Relaxed crystal structures

ZrTa11Ge24 (C222), relaxed in r2SCAN:
{"group": "C222", "cell": {"a": 9.975, "b": 17.252, "c": 6.768}, "sites": [["Zr", "2a", 0, 0, 0], ["Ta", "2b", 0, 0.5, 0], ["Ta", "4k", 0.25, 0.25, 0.0002], ["Ta", "8l", 0.3765, 0.125, 0.3341], ["Ta", "8l", 0.8746, 0.1254, 0.3321], ["Ge", "4g", 0, 0.17, 0], ["Ge", "4g", 0, 0.3315, 0], ["Ge", "8l", 0.2519, 0.0822, 0.0011], ["Ge", "8l", 0.128, 0.0419, 0.3377], ["Ge", "8l", 0.6267, 0.041, 0.3329], ["Ge", "8l", 0.3773, 0.2906, 0.3339], ["Ge", "8l", 0.8772, 0.2909, 0.3332]]}

Ta11ReGe24 (C222), relaxed in r2SCAN:
{"group": "C222", "cell": {"a": 9.887, "b": 17.21, "c": 6.731}, "sites": [["Re", "2a", 0, 0, 0], ["Ta", "2b", 0, 0.5, 0], ["Ta", "4k", 0.25, 0.25, 0.0006], ["Ta", "8l", 0.3725, 0.1246, 0.3327], ["Ta", "8l", 0.8736, 0.1255, 0.3365], ["Ge", "4g", 0, 0.1671, 0], ["Ge", "4g", 0, 0.3318, 0], ["Ge", "8l", 0.249, 0.082, -0.0021], ["Ge", "8l", 0.1265, 0.0394, 0.3297], ["Ge", "8l", 0.6276, 0.0407, 0.3339], ["Ge", "8l", 0.3775, 0.2912, 0.3321], ["Ge", "8l", 0.8769, 0.2909, 0.3339]]}

Ta11CrGe24 (C222), relaxed in r2SCAN:
{"group": "C222", "cell": {"a": 9.889, "b": 17.218, "c": 6.746}, "sites": [["Cr", "2a", 0, 0, 0], ["Ta", "2b", 0, 0.5, 0], ["Ta", "4k", 0.25, 0.25, 0.0007], ["Ta", "8l", 0.3732, 0.1248, 0.3325], ["Ta", "8l", 0.8748, 0.1249, 0.334], ["Ge", "4g", 0, 0.169, 0], ["Ge", "4g", 0, 0.3316, 0], ["Ge", "8l", 0.2484, 0.0811, -0.0005], ["Ge", "8l", 0.1234, 0.0399, 0.3302], ["Ge", "8l", 0.6278, 0.041, 0.3341], ["Ge", "8l", 0.3773, 0.2912, 0.3334], ["Ge", "8l", 0.8774, 0.2913, 0.3332]]}

Ta11CrGe24 (C222), relaxed in PBEsol:
{"group": "C222", "cell": {"a": 9.821, "b": 17.076, "c": 6.72}, "sites": [["Cr", "2a", 0, 0, 0], ["Ta", "2b", 0, 0.5, 0], ["Ta", "4k", 0.25, 0.25, 0.0004], ["Ta", "8l", 0.3728, 0.1247, 0.3324], ["Ta", "8l", 0.8742, 0.1252, 0.3364], ["Ge", "4g", 0, 0.1659, 0], ["Ge", "4g", 0, 0.3321, 0], ["Ge", "8l", 0.2469, 0.0812, -0.0013], ["Ge", "8l", 0.1232, 0.0391, 0.3262], ["Ge", "8l", 0.6277, 0.0409, 0.334], ["Ge", "8l", 0.3772, 0.2914, 0.332], ["Ge", "8l", 0.8771, 0.2911, 0.3335]]}

Ta11TcGe24 (C222), relaxed in r2SCAN:
{"group": "C222", "cell": {"a": 9.883, "b": 17.209, "c": 6.735}, "sites": [["Tc", "2a", 0, 0, 0], ["Ta", "2b", 0, 0.5, 0], ["Ta", "4k", 0.25, 0.25, 0.0007], ["Ta", "8l", 0.3723, 0.1246, 0.3328], ["Ta", "8l", 0.8734, 0.1256, 0.3367], ["Ge", "4g", 0, 0.167, 0], ["Ge", "4g", 0, 0.3318, 0], ["Ge", "8l", 0.2485, 0.0818, -0.0019], ["Ge", "8l", 0.1256, 0.0391, 0.3296], ["Ge", "8l", 0.6276, 0.0407, 0.3339], ["Ge", "8l", 0.3775, 0.2913, 0.3319], ["Ge", "8l", 0.877, 0.2909, 0.3338]]}

Ta11TcGe24 (C222), relaxed in PBEsol:
{"group": "C222", "cell": {"a": 9.827, "b": 17.098, "c": 6.726}, "sites": [["Tc", "2a", 0, 0, 0], ["Ta", "2b", 0, 0.5, 0], ["Ta", "4k", 0.25, 0.25, 0.0006], ["Ta", "8l", 0.3724, 0.1246, 0.3326], ["Ta", "8l", 0.8736, 0.1255, 0.3365], ["Ge", "4g", 0, 0.1668, 0], ["Ge", "4g", 0, 0.332, 0], ["Ge", "8l", 0.2486, 0.0819, -0.0019], ["Ge", "8l", 0.1254, 0.0394, 0.3294], ["Ge", "8l", 0.6271, 0.0409, 0.3339], ["Ge", "8l", 0.3772, 0.2914, 0.3318], ["Ge", "8l", 0.8768, 0.2911, 0.3337]]}

Ta11TcGe24 (C2), relaxed in r2SCAN:
{"group": "C2", "cell": {"a": 9.894, "b": 17.207, "c": 6.84, "beta": 90.91}, "sites": [["Ge", "2a", 0, 0.01, 0], ["Tc", "2a", 0, 0.1599, 0], ["Ge", "2a", 0, 0.8566, 0], ["Ge", "2a", 0, 0.3651, 0], ["Ge", "2a", 0, 0.7056, 0], ["Ta", "2a", 0, 0.5404, 0], ["Ta", "4c", 0.2492, 0.2915, -0.0015], ["Ta", "4c", 0.3762, 0.1665, 0.3348], ["Ta", "4c", 0.6247, 0.918, 0.336], ["Ta", "4c", 0.871, 0.1689, 0.3512], ["Ta", "4c", 0.1234, 0.9169, 0.3242], ["Ge", "4c", 0.2512, 0.1308, -0.0072], ["Ge", "4c", 0.7406, 0.956, 0.0028], ["Ge", "4c", 0.116, 0.0878, 0.3161], ["Ge", "4c", 0.8717, 1.0021, 0.3473], ["Ge", "4c", 0.6291, 0.0828, 0.3355], ["Ge", "4c", 0.3726, 1.0007, 0.3298], ["Ge", "4c", 0.3729, 0.3339, 0.3365], ["Ge", "4c", 0.6111, 0.7458, 0.3032], ["Ge", "4c", 0.8786, 0.3308, 0.3376], ["Ge", "4c", 0.1237, 0.7506, 0.3361]]}

Ta11TcGe24 (Pmmm), relaxed in r2SCAN:
{"group": "Pmmm", "cell": {"a": 6.748, "b": 10.112, "c": 8.415}, "sites": [["Tc", "1a", 0, 0, 0], ["Ta", "1b", 0.5, 0, 0], ["Ta", "2m", 0, 0.3327, 0], ["Ta", "2o", 0.5, 0.3318, 0], ["Ta", "4z", 0.2493, 0.1658, 0.5], ["Ta", "2l", 0.2511, 0.5, 0.5], ["Ge", "2q", 0, 0, 0.3366], ["Ge", "2s", 0.5, 0, 0.3354], ["Ge", "4u", 0, 0.3336, 0.3354], ["Ge", "4v", 0.5, 0.3332, 0.3364], ["Ge", "8A", 0.2465, 0.1638, 0.1629], ["Ge", "4x", 0.25, 0.5, 0.1628]]}
